Relaxed structures from a DFT study of an N dangling bond (backed by two Si) near the interface of Si3N4 on the polar faces of Al0.25Ga0.75N

They can include metastable forms and reference structures, such as a clean host or a free molecule. Learned potentials proposed many of the starting structures, and made any amorphous part.

A reaction's end (Al20Ga55H22N146Si50, charge +1), relaxed in r2SCAN:
293
Lattice="11.4786 0 0 -0.4415 11.4701 0 -0.3003 -0.2072 23.7841" pbc="T T T"
H 7.298 10.309 0.018
N 10.209 1.19 0.473
N 0.045 6.633 0.541
N 9.184 4.402 0.667
N 6.994 1.977 0.77
N 3.838 2.717 0.831
N 0.752 3.522 0.836
N 6.094 5.025 0.761
N 2.127 8.902 0.85
N 10.564 9.678 0.845
N 4.303 11.08 0.772
N 3.102 5.806 0.942
N 8.307 7.367 0.917
N 5.246 8.042 0.905
N 1.647 0.427 1.022
N 7.473 10.419 1.005
Ga 8.743 2.493 1.241
Ga 10.138 7.856 1.343
Al 9.252 10.964 1.325
Ga 6.543 0.275 1.42
Al 0.395 1.695 1.373
Ga 5.698 3.188 1.397
Ga 10.955 4.873 1.401
Ga 7.841 5.568 1.441
Al 4.769 6.27 1.448
Ga 1.794 7.052 1.381
Al 0.838 10.173 1.445
Ga 3.389 0.904 1.457
Ga 2.583 4.096 1.459
Ga 6.989 8.629 1.544
Ga 3.906 9.33 1.498
N 8.792 2.513 3.246
N 9.229 10.938 3.238
N 0.356 1.758 3.28
N 10.967 4.845 3.309
N 10.104 7.84 3.297
N 0.863 10.075 3.341
N 6.529 0.205 3.365
N 3.497 0.956 3.393
N 5.665 3.319 3.351
N 2.579 4.057 3.402
N 7.828 5.544 3.361
N 4.825 6.327 3.367
N 1.739 7.111 3.371
N 6.95 8.611 3.449
N 3.9 9.32 3.421
Ga 1.687 0.448 3.929
Ga 10.095 1.241 3.949
Ga 6.999 2.011 3.931
Al 3.045 5.828 3.93
Ga 10.544 9.647 3.939
Ga 3.908 2.758 3.993
Ga 0.807 3.521 3.971
Ga 9.204 4.284 3.951
Al 6.09 5.055 3.971
Ga -0.031 6.608 3.995
Ga 8.333 7.339 3.977
Al 5.218 8.076 4.014
Al 2.142 8.854 4.004
Ga 7.456 10.432 3.971
Ga 4.351 11.141 4.039
N 1.695 0.461 5.896
N 10.098 1.227 5.897
N 6.989 1.956 5.9
N 3.896 2.751 5.931
N 0.777 3.544 5.922
N 9.254 4.298 5.898
N 6.107 5.041 5.855
N 2.999 5.842 5.851
N -0.029 6.557 5.942
N 8.336 7.358 5.911
N 5.192 8.127 5.892
N 2.166 8.85 5.901
N 10.536 9.65 5.886
N 7.422 10.454 5.92
N 4.37 11.128 5.987
Al 6.549 0.212 6.532
Ga 8.762 2.498 6.514
Ga 5.671 3.258 6.533
Ga 2.57 4.051 6.526
Al 10.983 4.801 6.523
Ga 7.874 5.555 6.495
Ga 4.776 6.318 6.517
Al 1.722 7.093 6.495
Ga 10.113 7.871 6.532
Ga 6.977 8.641 6.503
Al 3.895 9.364 6.525
Ga 9.211 10.915 6.544
Ga 3.455 0.963 6.565
Ga 0.385 1.737 6.561
Ga 0.833 10.144 6.552
N 6.537 0.214 8.434
N 10.991 4.789 8.418
N 7.826 5.551 8.431
N 1.726 7.094 8.383
N 6.945 8.623 8.446
N 3.922 9.328 8.414
N 3.422 1.001 8.527
N 0.418 1.699 8.532
N 8.757 2.5 8.454
N 5.631 3.282 8.492
N 2.611 4.005 8.486
N 4.827 6.313 8.476
N 10.106 7.909 8.473
N 0.847 10.191 8.524
N 9.212 10.914 8.494
Ga 9.198 4.31 9.025
Al 6.107 5.031 9.046
Ga -0.04 6.601 9.024
Ga 8.314 7.358 9.01
Al 5.222 8.088 9.025
Ga 10.088 1.234 9.109
Ga 6.981 1.996 9.089
Al 3.898 2.755 9.101
Ga 0.84 3.515 9.131
Ga 3.021 5.813 9.087
Ga 2.153 8.856 9.109
Ga 7.428 10.406 9.079
Ga 4.309 11.133 9.061
Al 1.718 0.453 9.17
Ga 10.559 9.691 9.185
N 9.192 4.31 10.949
N 6.126 5 10.941
N -0.021 6.641 10.948
N 8.341 7.38 10.92
N 5.208 8.084 10.913
N 3.901 2.764 11.005
N 2.963 5.838 11.039
N 7.431 10.408 11.04
N 4.26 11.048 11.002
N 1.689 0.456 11.101
N 10.068 1.295 11.055
N 7.037 1.978 11.062
N 0.816 3.495 11.134
N 2.176 8.803 11.079
N 10.557 9.753 11.207
Ga 10.962 4.866 11.52
Ga 4.783 6.271 11.546
Ga 6.465 0.162 11.579
Al 8.784 2.577 11.575
Ga 5.671 3.229 11.621
Ga 7.859 5.618 11.571
Ga 10.094 7.901 11.594
Ga 6.98 8.596 11.554
Al 3.925 9.266 11.597
Ga 3.48 0.966 11.706
Al 0.349 1.707 11.656
Al 1.665 7.069 11.667
Ga 9.129 11.024 11.749
Ga 2.602 4.055 11.769
Ga 0.939 10.116 11.857
H 0.226 1.52 13.236
H 3.761 1.137 13.291
N 6.09 -0.007 13.409
N 8.931 2.946 13.383
N 10.781 5.202 13.448
N 6.969 8.283 13.443
N 8.061 5.769 13.491
N 4.998 6.108 13.45
N 1.39 7.141 13.545
N 9.981 7.815 13.491
N 4.049 8.691 13.55
N 5.573 3.143 13.727
N 2.955 4.274 13.663
N 9.018 -0.004 13.797
N 1.565 9.824 13.811
H 6.548 3.387 13.939
H -0.029 4.534 13.865
Si 9.136 4.565 13.93
H 4.254 9.627 13.94
Si 8.381 7.412 13.996
Si 5.479 7.623 14.034
Si -0.225 6.839 14.108
Si 4.568 4.653 14.213
H 0.437 2.66 14.29
Si 2.376 8.341 14.302
H 9.318 10.971 14.347
Si 5.596 1.335 14.419
Si 6.954 11.179 14.472
Si 8.829 1.719 14.557
N 0.541 3.396 15.004
N 7.248 1.38 15.131
Si 2.154 3.915 15.127
Si 0.881 10.599 15.1
N 1.52 0.801 15.368
N 10.659 10.651 15.519
N 9.192 4.328 15.601
N 3.346 2.757 15.714
N 5.677 7.653 15.747
N 8.444 7.842 15.704
N 4.646 0.475 15.754
N 10.084 1.843 15.762
N 6.577 10.176 15.778
N 4.71 4.841 15.945
N -0.392 6.798 15.863
Si 10.603 3.462 16.026
N 2.801 8.042 15.998
Si -0.114 0.81 16.124
Si 3.015 1.18 16.127
H 9.03 5.125 16.201
N 1.946 5.27 16.247
Si 7.023 8.588 16.285
Si 9.787 7.587 16.734
Si 4.365 7.926 16.741
N 1.264 10.014 16.745
Si 4.538 3.353 16.837
Si 5.262 10.878 16.759
H 6.421 2.073 16.915
Si 0.488 5.764 16.998
Si 3.441 5.4 17.052
Si -0.384 10.201 17.145
Si 2.499 9.165 17.428
N 4.224 9.586 17.36
N 11.072 4.22 17.464
N 5.689 2.367 17.57
H 6.808 6.044 17.698
N -0.148 0.323 17.844
N 2.585 1.356 17.777
N 10.246 8.926 17.76
N 9.399 6.443 17.945
N 6.831 0.126 18.014
N 3.486 4.007 18.05
N 4.049 6.707 17.951
N 7.063 8.771 17.999
H 1.983 0.637 18.153
N 0.604 6.774 18.438
H 8.748 2.143 18.551
Si 7.933 5.986 18.645
Si 7.351 10.37 18.719
Si 2.665 2.73 18.792
Si 10.073 3.887 18.905
Si 5.905 1.281 19.001
N 9.665 2.209 18.986
N 8.365 4.428 19.199
Si 10.57 6.531 19.22
N 2.149 8.841 19.183
Si 10.374 0.673 19.275
N 8.947 10.693 19.33
Si 10.088 9.344 19.464
Si 6.504 8.135 19.564
Si 4.276 6.28 19.673
N 4.984 -0.061 19.807
N 1.298 3.027 19.83
Si 1.605 7.273 19.797
N 10.943 4.996 19.922
N 3.824 2.305 19.962
N 5.431 4.912 20.007
N 2.56 5.864 20.129
N 7.527 6.884 20.096
N 4.899 7.919 20.125
N 6.402 2.478 20.219
N 9.9 7.807 20.166
N 6.636 9.76 20.168
N 0.006 9.89 20.248
N 2.154 0.338 20.339
Si 7.121 4.036 20.292
Si 1.696 10.091 20.41
Si 1.131 4.654 20.473
Si 3.782 0.746 20.646
Si 4.898 3.378 20.603
Si 4.778 9.743 20.655
Si 1.124 1.58 20.907
N 10.99 0.905 20.983
Si 8.701 7.384 21.341
N 0.684 7.381 21.408
H 0.139 8.241 21.363
N 3.132 9.884 21.51
Si 7.255 10.098 21.77
N 8.365 0.277 22.019
N 7.352 4.321 22.027
N 0.774 4.828 22.184
N 9.553 6.03 22.209
N 8.2 8.75 22.184
N 4.072 0.943 22.326
N 4.507 3.65 22.259
N 5.525 10.146 22.258
H 7.57 0.823 22.373
Si 9.815 1.226 22.375
N 1.664 2.28 22.399
N 10.118 3.015 22.366
H 5.477 6.14 22.386
H 0.333 10.313 22.411
Si -0.161 6.241 22.515
Si 8.961 4.399 22.681
Si 5.766 4.751 22.795
Si 4.045 10.827 22.807
Si 3.427 2.413 22.896
Si 0.376 3.343 22.898
H 0.64 10.758 22.942
H 1.89 8.685 23.612
H 10.229 9.457 23.605
H 7.947 7.322 23.692
H 4.976 7.897 23.669

A reaction's end (Al20Ga55H22N146Si50, charge +1), relaxed in HSE06:
293
Lattice="11.4786 0 0 -0.4415 11.4701 0 -0.3003 -0.2072 23.7841" pbc="T T T"
H 7.28 10.312 0.007
N 10.211 1.197 0.464
N 0.041 6.633 0.525
N 9.172 4.411 0.669
N 6.989 1.981 0.786
N 3.826 2.715 0.822
N 0.745 3.525 0.827
N 6.089 5.03 0.754
N 2.127 8.905 0.821
N 10.565 9.686 0.806
N 4.301 11.075 0.763
N 1.65 0.426 0.885
N 3.101 5.809 0.943
N 8.304 7.375 0.906
N 5.243 8.042 0.901
N 7.468 10.418 0.992
Ga 8.735 2.51 1.236
Ga 10.135 7.85 1.323
Al 9.241 10.968 1.308
Ga 6.551 0.275 1.418
Al 0.346 1.737 1.375
Ga 5.698 3.203 1.389
Ga 10.945 4.885 1.386
Ga 7.832 5.577 1.433
Al 4.764 6.269 1.444
Ga 1.787 7.045 1.365
Al 0.825 10.127 1.427
Ga 3.449 0.917 1.463
Ga 2.578 4.105 1.451
Ga 6.987 8.629 1.536
Ga 3.91 9.322 1.489
N 8.799 2.514 3.24
N 9.228 10.937 3.221
N 0.377 1.734 3.254
N 5.661 3.319 3.344
N 10.967 4.843 3.297
N 10.107 7.845 3.28
N 0.868 10.106 3.299
N 6.524 0.206 3.36
N 3.477 0.95 3.372
N 2.575 4.056 3.392
N 7.827 5.547 3.355
N 4.825 6.329 3.362
N 1.732 7.12 3.356
N 6.948 8.613 3.441
N 3.897 9.323 3.408
Ga 10.094 1.236 3.939
Ga 7 2.013 3.927
Ga 9.202 4.288 3.947
Al 3.042 5.834 3.918
Ga 10.541 9.648 3.927
Ga 1.69 0.449 3.971
Ga 3.906 2.765 3.989
Ga 0.807 3.525 3.962
Al 6.089 5.057 3.969
Ga -0.033 6.607 3.988
Ga 8.331 7.341 3.973
Al 5.217 8.075 4.01
Al 2.143 8.857 3.991
Ga 7.45 10.431 3.967
Ga 4.35 11.137 4.036
N 6.107 5.041 5.85
N 2.998 5.842 5.838
N 1.696 0.459 5.904
N 10.101 1.225 5.882
N 6.989 1.956 5.891
N 3.895 2.746 5.92
N 0.774 3.538 5.907
N 9.253 4.298 5.891
N -0.031 6.556 5.931
N 8.336 7.359 5.904
N 5.191 8.128 5.884
N 2.161 8.855 5.885
N 10.541 9.651 5.869
N 7.424 10.454 5.912
N 4.368 11.13 5.976
Al 6.551 0.211 6.531
Ga 8.763 2.497 6.51
Ga 5.671 3.258 6.532
Ga 2.569 4.051 6.522
Al 10.982 4.799 6.52
Ga 7.874 5.556 6.495
Ga 4.774 6.318 6.513
Al 1.722 7.092 6.488
Ga 10.113 7.871 6.531
Ga 6.976 8.641 6.504
Al 3.895 9.362 6.522
Ga 9.212 10.914 6.542
Ga 3.46 0.965 6.575
Ga 0.381 1.74 6.567
Ga 0.831 10.138 6.56
N 6.537 0.212 8.429
N 8.758 2.497 8.447
N 10.993 4.786 8.411
N 7.828 5.549 8.426
N 1.727 7.093 8.374
N 6.946 8.623 8.442
N 3.922 9.326 8.407
N 3.425 0.997 8.525
N 0.417 1.697 8.525
N 5.631 3.28 8.483
N 2.611 4.003 8.475
N 4.827 6.311 8.467
N 10.106 7.908 8.467
N 0.846 10.187 8.52
N 9.213 10.911 8.487
Ga 9.2 4.306 9.027
Al 6.107 5.029 9.049
Ga -0.038 6.599 9.023
Ga 8.314 7.355 9.014
Al 5.223 8.085 9.027
Ga 10.086 1.231 9.11
Ga 6.981 1.995 9.09
Al 3.899 2.756 9.104
Ga 0.844 3.514 9.133
Ga 3.022 5.812 9.089
Ga 2.156 8.852 9.112
Ga 7.427 10.404 9.084
Ga 4.313 11.128 9.067
Al 1.718 0.45 9.17
Ga 10.558 9.689 9.193
N 9.195 4.307 10.947
N 6.128 4.995 10.94
N -0.019 6.636 10.944
N 8.342 7.376 10.92
N 5.211 8.079 10.912
N 10.068 1.29 11.049
N 3.902 2.761 11
N 2.964 5.836 11.033
N 7.43 10.406 11.044
N 4.265 11.041 11.002
N 1.687 0.447 11.088
N 7.037 1.975 11.057
N 0.82 3.492 11.124
N 2.178 8.801 11.074
N 10.556 9.749 11.206
Ga 10.967 4.86 11.524
Ga 6.465 0.162 11.591
Al 0.353 1.704 11.646
Al 8.786 2.574 11.575
Ga 5.669 3.224 11.627
Ga 7.86 5.614 11.579
Ga 4.782 6.265 11.555
Ga 10.097 7.894 11.601
Ga 6.982 8.589 11.562
Al 3.927 9.258 11.601
Ga 3.476 0.962 11.704
Al 1.668 7.066 11.673
Ga 2.604 4.053 11.781
Ga 9.13 11.022 11.755
Ga 0.942 10.111 11.864
H 0.235 1.503 13.224
H 3.71 1.117 13.286
N 6.096 0.018 13.423
N 8.941 2.94 13.38
N 6.975 8.269 13.448
N 10.795 5.192 13.45
N 8.075 5.761 13.492
N 5.009 6.095 13.452
N 1.387 7.15 13.544
N 9.986 7.806 13.492
N 4.054 8.68 13.551
N 5.572 3.133 13.73
N 2.949 4.272 13.657
N 9.02 -0.001 13.804
N 1.572 9.827 13.81
H 6.542 3.387 13.943
H -0.019 4.528 13.873
Si 9.151 4.559 13.926
H 4.26 9.612 13.942
Si 8.39 7.402 14.002
Si 5.484 7.605 14.037
Si -0.219 6.833 14.11
Si 4.55 4.645 14.213
H 0.45 2.646 14.303
Si 2.379 8.34 14.309
H 9.317 10.978 14.356
Si 5.611 1.348 14.45
Si 6.955 11.188 14.486
Si 8.84 1.722 14.564
N 0.555 3.384 15.009
N 7.262 1.384 15.15
Si 2.174 3.9 15.122
Si 0.899 10.602 15.104
N 1.53 0.803 15.379
N 10.674 10.65 15.524
N 9.204 4.312 15.594
N 3.37 2.741 15.709
N 5.684 7.649 15.75
N 8.458 7.848 15.709
N 4.66 0.472 15.768
N 10.099 1.835 15.765
N 6.586 10.176 15.786
N 4.7 4.834 15.947
N -0.39 6.783 15.863
Si 10.616 3.456 16.021
N 2.805 8.044 16.002
Si -0.095 0.807 16.126
Si 3.026 1.18 16.141
H 9.038 5.103 16.2
N 1.944 5.248 16.253
Si 7.03 8.585 16.283
Si 9.801 7.577 16.74
Si 4.369 7.929 16.741
N 1.28 10.02 16.744
Si 4.534 3.344 16.84
Si 5.265 10.864 16.768
H 6.408 2.05 16.921
Si 0.488 5.747 16.999
Si 3.437 5.393 17.052
Si -0.37 10.195 17.14
Si 2.507 9.16 17.435
N 4.239 9.575 17.375
N 11.064 4.211 17.466
N 5.687 2.358 17.58
H 6.802 6.052 17.699
N 2.593 1.354 17.79
N 10.295 8.911 17.781
N -0.147 0.311 17.853
N 9.397 6.429 17.939
N 4.048 6.703 17.949
N 6.841 0.118 18.029
N 7.077 8.765 18.001
N 3.498 4.006 18.063
H 2.016 0.624 18.178
N 0.6 6.743 18.436
H 8.753 2.142 18.49
Si 7.927 5.994 18.647
Si 7.363 10.356 18.721
Si 2.672 2.732 18.791
Si 10.058 3.891 18.899
Si 5.911 1.278 19.003
N 9.643 2.208 18.975
N 8.352 4.431 19.198
Si 10.564 6.511 19.219
N 2.109 8.842 19.178
Si 10.355 0.68 19.256
N 8.971 10.668 19.349
Si 10.105 9.294 19.477
Si 6.497 8.123 19.56
Si 4.267 6.281 19.665
N 4.979 -0.06 19.814
N 1.297 3.032 19.825
Si 1.6 7.264 19.776
N 10.927 4.978 19.931
N 3.792 2.301 19.998
N 5.419 4.91 20.03
N 2.558 5.86 20.123
N 7.495 6.863 20.1
N 4.891 7.927 20.118
N 6.387 2.486 20.222
N 9.898 7.773 20.166
N 6.636 9.752 20.165
Si 7.098 4.056 20.286
N 2.13 0.314 20.361
N -0.029 9.886 20.432
Si 1.715 10.056 20.408
Si 1.123 4.664 20.456
Si 3.764 0.732 20.647
Si 4.888 3.37 20.603
Si 4.784 9.738 20.642
Si 1.118 1.602 20.883
H -0.388 10.707 20.932
N 10.982 0.934 20.989
Si 8.691 7.376 21.311
H 0.141 8.214 21.341
N 0.696 7.361 21.398
N 3.138 9.888 21.515
Si 7.265 10.089 21.757
N 8.368 0.279 22.015
N 7.341 4.324 22.028
N 0.775 4.819 22.177
N 9.543 6.029 22.21
N 8.209 8.747 22.174
H 7.559 0.829 22.32
N 4.043 0.931 22.336
Si 9.8 1.26 22.346
N 4.504 3.645 22.265
N 5.535 10.146 22.252
N 1.64 2.255 22.41
N 10.097 3.034 22.375
H 5.457 6.147 22.388
Si -0.169 6.234 22.479
Si 8.949 4.41 22.678
Si 5.76 4.756 22.779
Si 4.059 10.822 22.789
Si 3.425 2.418 22.88
Si 0.351 3.346 22.882
H 1.901 8.664 23.585
H 10.191 9.442 23.568
H 1.404 0.293 23.652
H 7.951 7.333 23.681
H 4.974 7.884 23.665

A reaction's end (Al20Ga55H22N146Si50, charge +1), relaxed in HSE06:
293
Lattice="11.4786 0 0 -0.4415 11.4701 0 -0.3003 -0.2072 23.7841" pbc="T T T"
H 7.263 10.323 0.046
N 0.035 6.608 0.535
N 10.096 1.17 0.668
N 9.169 4.404 0.672
N 6.959 1.993 0.837
N 3.799 2.704 0.809
N 0.726 3.471 0.816
N 6.063 5.02 0.756
N 4.281 11.07 0.768
N 3.073 5.793 0.946
N 8.285 7.37 0.914
N 5.213 8.033 0.918
N 2.091 8.9 0.869
N 10.523 9.678 0.891
N 1.598 0.417 1.037
N 7.433 10.413 1.035
Ga 6.506 0.276 1.446
Al 0.385 1.677 1.446
Ga 8.64 2.561 1.399
Ga 5.641 3.196 1.412
Ga 10.956 4.856 1.394
Ga 7.809 5.58 1.439
Ga 1.775 7.046 1.392
Ga 10.123 7.838 1.351
Al 9.195 10.908 1.447
Ga 3.343 0.887 1.455
Ga 2.555 4.084 1.454
Al 4.733 6.262 1.456
Ga 3.874 9.324 1.508
Al 0.806 10.175 1.477
Ga 6.952 8.615 1.558
N 0.323 1.752 3.327
N 8.756 2.522 3.33
N 10.946 4.833 3.304
N 10.081 7.825 3.305
N 9.193 10.918 3.316
N 6.501 0.201 3.388
N 3.472 0.95 3.393
N 5.628 3.318 3.363
N 2.547 4.044 3.397
N 7.803 5.539 3.359
N 4.8 6.319 3.372
N 1.714 7.102 3.378
N 3.874 9.316 3.429
N 0.835 10.064 3.368
N 6.922 8.602 3.46
Ga 1.668 0.437 3.947
Al 3.019 5.817 3.932
Ga 10.069 1.232 3.998
Ga 6.948 2.007 3.972
Ga 3.873 2.75 4.005
Ga 0.782 3.52 3.995
Ga 9.186 4.303 3.986
Al 6.064 5.052 3.982
Ga -0.051 6.595 4.003
Ga 8.307 7.334 3.99
Al 5.189 8.068 4.024
Al 2.12 8.842 4.018
Ga 10.527 9.623 3.976
Ga 7.41 10.419 4.011
Ga 4.318 11.135 4.054
N 1.675 0.453 5.909
N 10.074 1.221 5.929
N 6.961 1.952 5.924
N 3.872 2.744 5.938
N 0.756 3.539 5.936
N 9.235 4.301 5.92
N 6.089 5.036 5.862
N 2.98 5.832 5.851
N -0.05 6.549 5.946
N 8.316 7.353 5.919
N 5.172 8.12 5.898
N 2.147 8.842 5.911
N 10.517 9.639 5.911
N 7.395 10.446 5.947
N 4.346 11.122 5.996
Ga 8.738 2.497 6.533
Ga 5.643 3.257 6.548
Ga 2.55 4.045 6.539
Al 10.967 4.797 6.543
Ga 7.851 5.555 6.512
Ga 4.754 6.312 6.524
Al 1.705 7.083 6.5
Ga 6.954 8.631 6.52
Al 3.877 9.355 6.534
Al 6.522 0.204 6.555
Ga 3.433 0.958 6.58
Ga 0.368 1.731 6.579
Ga 10.094 7.86 6.551
Ga 0.816 10.137 6.568
Ga 9.188 10.905 6.566
N 6.518 0.208 8.448
N 10.978 4.784 8.429
N 7.81 5.549 8.439
N 1.711 7.084 8.383
N 3.91 9.321 8.417
N 3.407 0.995 8.534
N 0.403 1.695 8.54
N 8.739 2.499 8.466
N 5.613 3.28 8.496
N 2.596 4.001 8.49
N 4.812 6.308 8.476
N 10.091 7.901 8.484
N 6.932 8.616 8.455
N 0.834 10.184 8.533
N 9.195 10.907 8.507
Ga 9.183 4.309 9.033
Ga -0.052 6.596 9.034
Ga 8.299 7.353 9.027
Al 5.21 8.082 9.034
Ga 10.071 1.23 9.115
Ga 6.961 1.993 9.096
Al 3.881 2.752 9.111
Ga 0.829 3.51 9.141
Al 6.091 5.028 9.057
Ga 3.008 5.808 9.094
Ga 2.144 8.845 9.109
Ga 7.41 10.399 9.091
Ga 4.292 11.124 9.072
Al 1.703 0.448 9.18
Ga 10.545 9.685 9.198
N 9.184 4.315 10.95
N 6.119 4.995 10.944
N 8.333 7.376 10.931
N 5.205 8.08 10.917
N 3.89 2.76 11.005
N 2.957 5.835 11.035
N -0.028 6.636 10.953
N 7.418 10.403 11.045
N 4.248 11.039 11.007
N 1.676 0.451 11.103
N 10.053 1.294 11.052
N 7.021 1.974 11.057
N 0.809 3.494 11.132
N 2.173 8.79 11.066
N 10.548 9.749 11.21
Ga 10.955 4.861 11.525
Ga 6.453 0.158 11.582
Al 0.336 1.708 11.647
Al 8.767 2.58 11.561
Ga 5.658 3.225 11.624
Ga 7.848 5.616 11.584
Ga 4.774 6.268 11.552
Ga 10.089 7.896 11.605
Ga 6.974 8.591 11.568
Al 3.917 9.256 11.601
Ga 3.469 0.962 11.71
Al 1.661 7.062 11.67
Ga 9.117 11.023 11.748
Ga 2.595 4.055 11.778
Ga 0.941 10.103 11.842
H 0.193 1.538 13.227
H 3.746 1.137 13.291
N 6.083 0.005 13.41
N 8.899 2.961 13.36
N 5.017 6.1 13.442
N 10.787 5.192 13.453
N 8.069 5.77 13.497
N 1.389 7.138 13.545
N 9.988 7.806 13.498
N 6.98 8.278 13.457
N 4.067 8.665 13.549
N 2.95 4.289 13.649
N 5.571 3.14 13.719
N 9.002 0.002 13.774
N 1.636 9.811 13.753
H 6.544 3.39 13.924
H -0.022 4.532 13.869
Si 9.139 4.564 13.924
H 4.263 9.603 13.933
Si 8.393 7.406 14.005
Si 5.492 7.605 14.037
Si -0.218 6.832 14.107
Si 4.554 4.654 14.199
H 0.457 2.693 14.273
Si 2.396 8.321 14.293
H 9.316 10.984 14.308
Si 5.602 1.349 14.421
Si 8.817 1.728 14.521
Si 6.945 11.185 14.468
N 0.571 3.392 15.017
Si 0.96 10.606 15.021
N 7.252 1.383 15.121
Si 2.188 3.919 15.118
N 1.584 0.812 15.262
N 10.723 10.65 15.36
N 9.204 4.323 15.595
N 4.66 0.484 15.741
N 10.105 1.853 15.67
N 3.395 2.77 15.694
N 8.459 7.843 15.719
N 5.679 7.653 15.752
N 6.575 10.174 15.77
Si -0.066 0.826 15.93
N 4.714 4.866 15.929
N -0.383 6.791 15.863
Si 10.615 3.46 16.009
N 2.804 8.04 15.999
Si 3.043 1.2 16.084
H 9.047 5.127 16.183
N 1.958 5.259 16.254
Si 7.025 8.588 16.274
Si 9.819 7.607 16.735
Si 4.368 7.947 16.744
N 1.288 10.042 16.679
Si 5.251 10.878 16.744
Si 4.571 3.374 16.811
H 6.474 2.107 16.899
Si 3.454 5.412 17.041
Si 0.506 5.764 16.997
Si -0.374 10.232 17.005
Si 2.484 9.175 17.411
N 4.216 9.593 17.371
N 5.74 2.41 17.546
N 11.081 4.217 17.456
N -0.143 0.37 17.62
N 2.593 1.368 17.725
H 6.869 6.058 17.723
N 10.307 8.976 17.727
N 6.804 0.136 17.978
N 9.459 6.489 17.979
N 4.054 6.719 17.955
N 7.059 8.779 17.99
H 2.03 0.631 18.114
N 3.539 4.027 18.05
N 0.66 6.787 18.418
Si 2.751 2.718 18.749
Si 7.999 6.018 18.666
Si 7.333 10.39 18.673
Si 10.126 3.937 18.901
Si 10.437 0.678 19.027
Si 5.91 1.325 18.966
N 9.797 2.252 19.122
N 8.426 4.461 19.236
Si 10.639 6.601 19.235
N 2.061 8.884 19.196
N 8.935 10.764 19.177
H 8.83 2.202 19.426
Si 10.103 9.458 19.412
Si 6.55 8.143 19.558
Si 4.305 6.288 19.658
N 5.119 -0.086 19.848
N 4.002 2.256 19.844
N 1.411 3.021 19.826
Si 1.642 7.28 19.788
N 11.009 5.037 19.914
N 5.478 4.92 20.02
N 2.599 5.872 20.147
N 7.589 6.911 20.104
N 4.944 7.924 20.117
N 6.507 2.493 20.223
N 10.012 7.938 20.185
N 6.707 9.763 20.175
N -0.094 10.406 20.235
N 2.367 0.349 20.262
Si 7.143 4.103 20.29
Si 1.739 10.146 20.39
N -0.093 0.367 20.48
Si 1.182 4.651 20.464
Si 3.939 0.744 20.644
Si 4.965 3.372 20.59
Si 4.813 9.72 20.655
Si 1.25 1.503 20.767
Si 8.77 7.438 21.31
N 0.733 7.358 21.422
H 0.123 8.17 21.383
H 7.732 0.892 21.487
N 3.155 9.872 21.516
Si 7.251 10.045 21.802
N 8.368 0.283 22.022
N 7.337 4.35 22.04
N 4.489 3.628 22.226
N 0.758 4.746 22.178
N 9.58 6.022 22.181
N 8.238 8.751 22.223
N 4.14 0.941 22.329
N 1.64 2.177 22.34
N 5.539 10.092 22.274
N 10.07 2.893 22.398
H 5.421 6.134 22.384
H 0.275 10.333 22.419
Si -0.137 6.196 22.504
Si 8.933 4.423 22.69
Si 9.483 1.3 22.802
Si 5.731 4.75 22.788
Si 4.054 10.798 22.803
Si 3.42 2.378 22.876
Si 0.373 3.243 22.873
H 0.532 10.815 22.945
H 1.847 8.691 23.632
H 7.933 7.342 23.691
H 4.943 7.884 23.683
H 10.169 9.483 23.654
